Relaxed structures: Fm-3m KF(100) on Fd-3m MgSc2S4(100)

4 cells of KF(100) on 1 of MgSc2S4(100), with [01-1] along [011]; the film is strained by +0.8% and +0.8% in the plane and +0.0% along its normal. The learned potential PET-MAD placed the film on the substrate, for up to three pairs of terminations. DFT then relaxed up to 6 Å on each side of the interface, with the rest of the substrate held and the rest of the film rigid, and the same atoms of each slab alone.

The interface (28 F, 28 K, 7 Mg, 28 S and 14 Sc atoms), relaxed in r2SCAN+rVV10:
105
Lattice="7.5195 0 0 0 7.5195 0 0 0 51.2" pbc="T T F"
S 5.632 0.377 6.849
S 1.776 1.713 7.584
Sc 3.732 0.363 8.139
Mg 7.416 0.268 8.361
S 3.67 5.584 9.523
Sc 1.825 3.394 9.619
S 0.039 5.493 9.769
S 3.916 1.965 10.096
S 7.278 2.042 10.091
Sc 5.59 3.922 10.087
Mg 3.811 7.317 11.34
S 1.825 3.767 12.312
S 5.797 3.899 12.542
Sc 0.116 5.681 12.458
S 1.787 0.047 12.615
Sc 0.025 1.949 12.566
S 5.83 7.513 12.63
Mg 3.76 3.76 13.852
S 0 1.769 15.103
S 0 5.751 15.103
Sc 1.88 0 15.181
Sc 5.64 0 15.181
S 3.76 1.769 15.26
S 3.76 5.751 15.26
Mg 0 3.76 16.51
S 1.991 0 17.761
S 5.529 0 17.761
Sc 3.76 1.88 17.84
Sc 3.76 5.64 17.84
S 1.991 3.76 17.918
S 5.529 3.76 17.918
Mg 0 0 19.169
S 3.751 2.061 20.432
S 3.745 5.513 20.379
S 7.476 2.036 20.507
Sc 1.821 3.833 20.501
Sc 5.635 3.827 20.517
S 7.468 5.582 20.641
Mg 3.951 7.498 21.666
S 1.834 0.059 22.908
Sc 7.515 1.878 22.976
S 1.734 3.762 23.042
S 5.766 3.772 23.159
S 5.632 0.175 23.403
Sc 7.513 5.757 23.381
Mg 3.75 2.512 23.846
Sc 2.714 7.073 25.306
S 0.507 6.123 25.695
S 2.942 1.825 25.936
F 3.648 6.206 26.776
K 4.928 0.84 28.333
K 1.051 4.425 28.336
K 4.963 4.458 28.298
K 0.997 0.877 28.428
F 6.739 2.647 28.557
F 6.725 6.435 28.701
F 2.992 2.756 28.804
F 1.133 0.747 31.11
F 4.825 0.745 31.108
K 6.728 2.669 31.137
F 1.121 4.575 31.115
F 4.841 4.577 31.124
K 2.988 2.669 31.227
K 2.986 6.407 31.238
K 6.735 6.417 31.18
K 1.094 0.782 33.802
K 4.854 0.782 33.802
F 2.974 2.662 33.802
F 6.734 2.662 33.802
K 1.094 4.542 33.802
K 4.854 4.542 33.802
F 2.974 6.422 33.802
F 6.734 6.422 33.802
F 1.094 0.782 36.439
F 4.854 0.782 36.439
K 2.974 2.662 36.439
K 6.734 2.662 36.439
F 1.094 4.542 36.439
F 4.854 4.542 36.439
K 2.974 6.422 36.439
K 6.734 6.422 36.439
K 1.094 0.782 39.077
K 4.854 0.782 39.077
F 2.974 2.662 39.077
F 6.734 2.662 39.077
K 1.094 4.542 39.077
K 4.854 4.542 39.077
F 2.974 6.422 39.077
F 6.734 6.422 39.077
F 1.096 0.787 41.729
F 4.856 0.787 41.729
K 2.984 2.67 41.716
K 6.743 2.67 41.716
F 1.096 4.546 41.729
F 4.856 4.546 41.729
K 2.984 6.43 41.716
K 6.743 6.43 41.716
F 2.974 2.661 44.335
F 6.734 2.661 44.335
F 2.974 6.42 44.335
F 6.734 6.42 44.335
K 1.095 0.782 44.357
K 4.854 0.782 44.357
K 1.095 4.542 44.357
K 4.854 4.542 44.357

The strained slab of Fm-3m KF(100) alone (28 F and 28 K atoms), relaxed in r2SCAN+rVV10:
56
Lattice="7.5195 0 0 0 7.5195 0 0 0 30.24" pbc="T T F"
K 1.09 0.784 7.203
K 4.85 0.784 7.203
F 2.97 2.664 7.221
F 6.729 2.664 7.221
K 1.09 4.544 7.203
K 4.85 4.544 7.203
F 2.97 6.424 7.221
F 6.729 6.424 7.221
F 1.089 0.785 9.837
F 4.849 0.785 9.837
K 2.97 2.664 9.846
K 6.73 2.664 9.846
F 1.089 4.545 9.837
F 4.849 4.545 9.837
K 2.97 6.424 9.846
K 6.73 6.424 9.846
K 1.09 0.784 12.482
K 4.85 0.784 12.482
F 2.97 2.664 12.482
F 6.73 2.664 12.482
K 1.09 4.544 12.482
K 4.85 4.544 12.482
F 2.97 6.424 12.482
F 6.73 6.424 12.482
F 1.09 0.784 15.12
F 4.85 0.784 15.12
K 2.97 2.664 15.12
K 6.73 2.664 15.12
F 1.09 4.544 15.12
F 4.85 4.544 15.12
K 2.97 6.424 15.12
K 6.73 6.424 15.12
K 1.09 0.784 17.758
K 4.85 0.784 17.758
F 2.97 2.664 17.758
F 6.73 2.664 17.758
K 1.09 4.544 17.758
K 4.85 4.544 17.758
F 2.97 6.424 17.758
F 6.73 6.424 17.758
F 1.092 0.788 20.409
F 4.851 0.788 20.409
K 2.979 2.672 20.397
K 6.739 2.672 20.397
F 1.092 4.548 20.409
F 4.851 4.548 20.409
K 2.979 6.431 20.397
K 6.739 6.431 20.397
K 1.09 0.784 23.037
K 4.85 0.784 23.037
F 2.97 2.662 23.016
F 6.73 2.662 23.016
K 1.09 4.543 23.037
K 4.85 4.543 23.037
F 2.97 6.422 23.016
F 6.73 6.422 23.016
